Relaxed surfaces of Mo5Sb4 (I4/m)

Miller indices refer to the conventional cell with roughly a = 10.1 Å, c = 3.4 Å. A slab's termination, or an adsorbate's site, needn't be the most stable one. Unless it was free, the lattice is the bulk crystal's, which may come from another functional.

A (110) slab (10 Mo and 8 Sb atoms), relaxed in r2SCAN+rVV10:
18
Lattice="3.4402 0 0 1.7201 7.1527 0 0 0 26.7629" pbc="T T F"
Sb 1.72 5.568 7.202
Mo 1.72 0.465 7.915
Sb 3.44 2.567 8
Mo 3.44 4.898 9.335
Mo 1.721 7.048 9.799
Mo 1.72 2.215 10.243
Sb 1.72 4.607 11.496
Mo 3.44 6.61 12.114
Sb 3.44 1.627 12.226
Sb 3.44 5.526 14.537
Mo 3.44 0.542 14.649
Sb 1.72 2.545 15.266
Mo 1.72 4.938 16.52
Mo 1.719 0.104 16.964
Mo 3.44 2.254 17.427
Sb 3.44 4.586 18.762
Mo 1.72 6.688 18.848
Sb 1.72 1.585 19.561

A (211) slab (40 Mo and 32 Sb atoms), relaxed in r2SCAN+rVV10:
72
Lattice="8.8198 0 0 2.0128 14.5749 0 0 0 25.5333" pbc="T T F"
Mo 10.684 14.476 7.378
Mo 2.14 0.405 7.586
Mo 1.308 7.326 7.788
Sb 6.643 1.574 8.124
Sb 7.788 8.82 8.165
Sb 8.573 4.981 8.262
Sb 9.409 12.211 8.262
Sb 3.252 2.833 8.481
Mo 0.567 2.158 8.594
Sb 4.214 10.054 8.561
Sb 4.91 6.169 8.735
Mo 1.578 9.663 8.74
Mo 3.295 12.809 8.823
Sb 6.05 13.264 8.785
Mo 2.369 5.401 9.052
Mo 10.073 14.531 9.921
Mo 9.075 7.26 10.036
Mo 4.808 1.074 10.122
Mo 5.824 8.371 10.104
Mo 2.178 0.554 10.189
Mo 3.062 7.847 10.155
Sb 8.789 2.372 11.154
Sb 5.38 3.409 11.245
Sb 9.778 9.742 11.246
Sb 6.391 10.687 11.236
Mo 2.621 3.01 11.308
Mo 3.629 10.308 11.336
Sb 2.682 12.834 11.462
Sb 1.624 5.496 11.587
Mo 4.435 5.875 11.554
Sb 7.063 6.395 11.567
Mo 5.473 13.14 11.567
Sb 8.113 13.681 11.553
Mo 6.76 1.584 12.75
Mo 7.756 8.872 12.743
Mo 1.302 0.552 12.791
Mo 4.043 1.052 12.783
Mo 2.298 7.839 12.783
Mo 5.014 8.371 12.75
Sb 7.434 3.927 13.947
Sb 1.995 3.029 13.966
Mo 4.622 3.548 13.979
Sb 2.957 10.318 13.98
Mo 5.597 10.858 13.967
Sb 8.388 11.164 14.072
Mo 6.436 6.414 14.225
Mo 7.441 13.69 14.197
Sb 3.678 6.015 14.288
Sb 4.679 13.312 14.297
Sb 10.112 14.257 14.287
Sb 9.089 7.052 14.38
Mo 6.88 8.869 15.344
Mo 3.234 1.052 15.43
Mo 5.995 1.577 15.378
Mo 4.249 8.349 15.411
Mo 8.802 2.163 15.497
Mo 9.817 9.467 15.613
Mo 6.688 4.022 16.482
Sb 5.02 10.734 16.748
Mo 7.775 11.19 16.71
Sb 4.147 3.255 16.798
Mo 9.492 14.335 16.794
Mo 8.49 7.266 16.94
Sb 6.856 13.945 16.972
Sb 5.805 6.591 17.052
Sb 9.305 4.442 17.271
Sb 1.662 11.788 17.271
Sb 1.269 0.604 17.368
Sb 2.414 7.85 17.409
Mo 7.749 2.098 17.746
Mo 6.918 9.019 17.947
Mo 9.206 9.522 18.155

A (100) slab (15 Mo and 12 Sb atoms), relaxed in r2SCAN+rVV10:
27
Lattice="3.4402 0 0 0 10.1155 0 0 0 30.5643" pbc="T T F"
Sb 0 0.851 6.908
Mo 1.72 9.356 8.518
Mo 1.72 1.592 9.01
Sb 0 7.234 9.456
Mo 0 10.04 10.381
Sb 0 2.91 10.772
Mo 1.72 8.191 11.437
Mo 1.72 1.225 12.193
Sb 1.72 5.668 12.301
Sb 0 9.507 13.232
Mo 0 3.877 13.328
Mo 0 6.968 14.088
Sb 1.72 2.163 14.677
Mo 1.72 5.058 15.282
Sb 1.72 7.953 15.888
Mo 0 3.148 16.476
Mo 0 6.239 17.236
Sb 0 0.608 17.332
Sb 1.72 4.448 18.263
Mo 1.72 8.89 18.372
Mo 1.72 1.924 19.128
Sb 0 7.205 19.792
Mo 0 0.075 20.184
Sb 0 2.882 21.108
Mo 1.72 8.524 21.554
Mo 1.72 0.759 22.047
Sb 0 9.264 23.657

A (101) slab (20 Mo and 16 Sb atoms), relaxed in r2SCAN+rVV10 with the first 14 atoms held:
36
Lattice="7.3566 0 0 0.4022 7.3456 0 0 0 27.4075" pbc="T T F"
Sb 0.785 1.6 11.492
Mo 4.416 5.795 11.552
Mo 7.076 4.035 11.798
Mo 5.626 1.026 12.553
Mo 1.332 6.611 12.799
Sb 4.561 3.461 12.859
Sb 3.303 0.203 13.604
Mo 6.15 5.823 13.804
Sb 1.239 4.097 14.004
Sb 7.337 0.839 14.749
Mo 3.611 5.034 14.809
Mo 6.272 3.273 15.055
Mo 4.822 0.265 15.81
Mo 0.528 5.85 16.055
Sb 2.781 5.882 7.328
Mo 7.56 7.222 7.648
Sb 1.304 2.281 7.825
Mo 5.356 6.575 8.488
Mo 0.511 4.838 8.681
Mo 6.472 1.65 9.365
Sb 5.322 4.111 9.485
Mo 2.048 7.33 9.563
Sb 4.015 1.025 10.292
Mo 6.918 6.532 10.612
Sb 2.107 4.786 10.734
Sb 3.589 2.642 16.054
Mo 5.341 5.077 16.801
Sb 2.816 6.849 16.879
Sb 0.363 3.513 17.63
Mo 5.347 2.376 18.012
Mo 3.036 4.314 18.1
Sb 6.886 7.219 18.179
Mo 4.349 6.831 18.951
Mo 5.185 4.528 19.44
Sb 3.382 2.112 19.789
Sb 2.729 5.499 20.582

A (130) slab (20 Mo and 16 Sb atoms), relaxed in r2SCAN+rVV10:
36
Lattice="3.4402 0 0 1.7201 15.9939 0 0 0 30.1377" pbc="T T F"
Sb 1.72 15.695 6.921
Mo 1.72 1.093 8.663
Mo 3.44 14.687 8.96
Sb 3.44 2.954 9.861
Sb 1.72 6.171 10.4
Sb 1.72 12.99 10.535
Mo 1.72 15.955 10.468
Mo 1.72 1.81 11.743
Mo 3.44 4.631 11.998
Mo 3.44 7.709 11.953
Mo 3.44 14.533 12.114
Sb 1.72 9.507 13.012
Sb 3.44 0.414 13.321
Mo 1.72 6.378 13.387
Sb 3.44 12.409 13.741
Sb 1.72 3.471 13.809
Mo 3.44 8.188 14.872
Mo 1.72 14.264 14.87
Mo 3.44 4.929 15.268
Mo 1.72 11.005 15.266
Sb 3.44 15.722 16.328
Sb 1.72 6.783 16.397
Sb 3.44 2.785 16.817
Mo 3.44 12.814 16.751
Sb 3.44 9.686 17.126
Mo 1.72 4.66 18.024
Mo 1.72 14.562 18.14
Mo 1.72 11.484 18.184
Mo 1.72 1.389 18.394
Sb 3.44 6.203 19.603
Mo 3.44 3.237 19.669
Sb 3.44 13.022 19.738
Sb 3.44 0.245 20.276
Mo 1.72 4.506 21.178
Mo 1.72 2.106 21.475
Sb 3.44 3.498 23.217

A (141) slab (30 Mo and 24 Sb atoms), relaxed in r2SCAN+rVV10:
54
Lattice="8.8198 0 0 -3.7879 9.9904 0 0 0 25.4537" pbc="T T F"
Sb 1.209 1.118 7.189
Sb 4.617 5.894 7.283
Sb 0.864 9.987 7.338
Mo 7.445 0.279 7.696
Mo 2.715 7.895 7.812
Mo 5.338 8.52 7.779
Sb -0.249 4.912 7.9
Mo 0.157 7.501 8.293
Mo 2.323 5.363 8.573
Sb 3.381 2.971 9.203
Mo 2.804 0.322 9.427
Mo 0.633 2.766 9.447
Sb 6.788 2.135 9.63
Mo 0.173 0.122 9.849
Mo 4.182 7.119 9.865
Sb -1.924 7.705 9.916
Mo 2.183 9.448 9.87
Sb 1.378 6.945 10.528
Sb 5.332 5.038 11.161
Mo 2.586 4.68 11.354
Mo 4.82 2.431 11.496
Sb -0.087 4.164 11.602
Mo 2.045 2.015 11.709
Sb 0.282 9.801 11.795
Mo 8.086 1.521 12.075
Sb 3.775 8.856 12.073
Mo -2.283 9.234 12.149
Mo 4.533 6.599 13.305
Mo 6.773 4.322 13.379
Sb -1.525 6.977 13.381
Mo 3.993 3.828 13.745
Sb 1.969 6.032 13.659
Sb 6.125 1.679 13.852
Mo 1.218 3.413 13.958
Mo 3.452 1.163 14.1
Sb 0.707 0.805 14.292
Sb 0.872 8.889 14.926
Sb 4.174 8.128 15.538
Mo 5.865 5.721 15.605
Mo 0.068 6.386 15.584
Mo -1.932 8.715 15.589
Sb -0.75 3.708 15.823
Mo 5.405 3.077 16.006
Mo 3.235 5.522 16.027
Sb 2.657 2.872 16.251
Mo 3.715 0.48 16.881
Mo 2.094 8.332 17.16
Sb 6.288 0.932 17.554
Mo -0.465 7.939 17.642
Mo 5.732 7.314 17.674
Mo -1.407 5.565 17.758
Sb 1.386 5.847 18.115
Sb -2.367 9.94 18.171
Sb 4.83 4.726 18.265

A (120) slab (25 Mo and 20 Sb atoms), relaxed in r2SCAN+rVV10:
45
Lattice="3.4402 0 0 0 22.6188 0 0 0 29.4335" pbc="T T F"
Sb 0 21.951 6.888
Mo 1.72 0.936 8.436
Mo 1.72 21.213 9.04
Sb 0 2.933 9.39
Sb 1.72 6.198 9.511
Mo 0 0.043 10.373
Sb 0 19.729 10.813
Mo 0 7.923 10.858
Mo 0 4.872 11.287
Mo 1.72 2.046 11.403
Sb 1.72 9.865 11.653
Sb 0 12.821 11.677
Mo 1.72 21.458 12.185
Mo 1.72 6.792 12.445
Mo 1.72 14.568 12.915
Sb 0 0.854 13.142
Sb 1.72 3.965 13.237
Mo 1.72 11.707 13.636
Mo 0 8.785 13.659
Sb 0 16.492 13.792
Sb 1.72 19.542 14.065
Mo 0 5.608 14.49
Mo 0 13.571 14.717
Mo 0 21.534 14.944
Sb 1.72 7.6 15.369
Sb 0 10.651 15.642
Mo 1.72 15.435 15.797
Mo 0 18.358 15.774
Sb 1.72 0.559 16.197
Sb 0 3.669 16.291
Mo 1.72 12.574 16.518
Mo 1.72 20.351 16.988
Mo 1.72 5.684 17.249
Sb 0 14.322 17.757
Sb 1.72 17.278 17.781
Mo 1.72 2.478 18.03
Mo 0 22.271 18.147
Sb 0 7.414 18.62
Mo 0 19.22 18.575
Mo 0 4.481 19.061
Sb 1.72 20.945 19.923
Sb 0 1.591 20.044
Mo 1.72 5.93 20.394
Mo 1.72 3.588 20.998
Sb 0 5.192 22.546

A (411) slab (30 Mo and 24 Sb atoms), relaxed in r2SCAN+rVV10:
54
Lattice="8.8198 0 0 3.7879 9.9904 0 0 0 26.7095" pbc="T T F"
Sb 1.035 2.077 7.117
Sb 4.545 2.265 7.719
Sb 7.695 8.031 8.013
Mo 7.204 1.971 8.064
Mo 2.697 0.392 8.482
Mo 8.85 0.127 8.805
Mo 9.74 9.965 8.786
Sb 11.393 7.646 9.149
Sb 8.118 4.4 9.222
Mo 5.299 7.907 9.26
Mo 5.409 3.952 9.812
Mo 9.636 2.18 10.048
Sb 2.724 4.077 10.079
Mo 4.066 1.649 10.546
Mo 6.93 1.996 10.551
Sb 5.936 9.727 11.036
Sb 6.14 6.299 11.18
Mo 12.033 9.527 11.27
Sb 9.286 9.496 11.366
Mo 3.381 6.294 11.462
Mo 7.64 4.197 11.994
Sb 9.58 6.033 12.027
Mo 4.819 3.922 12.4
Sb 8.9 1.807 12.722
Mo 2.002 3.714 12.846
Mo 6.219 1.537 13.172
Sb 3.517 1.57 13.301
Sb 4.059 8.169 13.408
Mo 10.176 8.202 13.537
Mo 5.574 6.025 13.864
Sb 7.496 7.932 13.988
Mo 2.757 5.817 14.31
Sb 6.815 3.706 14.682
Mo 8.756 5.541 14.716
Mo 4.194 3.445 15.247
Sb 7.109 0.242 15.344
Mo 4.363 0.212 15.44
Sb 1.436 3.44 15.529
Sb 1.64 0.012 15.674
Mo 9.466 7.743 16.158
Mo 3.51 8.09 16.163
Sb 4.852 5.662 16.631
Mo 6.76 7.558 16.661
Mo 10.987 5.786 16.898
Mo 2.277 1.832 17.449
Sb 8.277 5.339 17.487
Sb 5.003 2.093 17.56
Mo 7.545 9.612 17.905
Mo 10.444 9.765 17.924
Mo 4.879 9.347 18.227
Mo 9.191 7.768 18.646
Sb 8.701 1.708 18.696
Sb 3.031 7.474 18.99
Sb 6.541 7.662 19.592
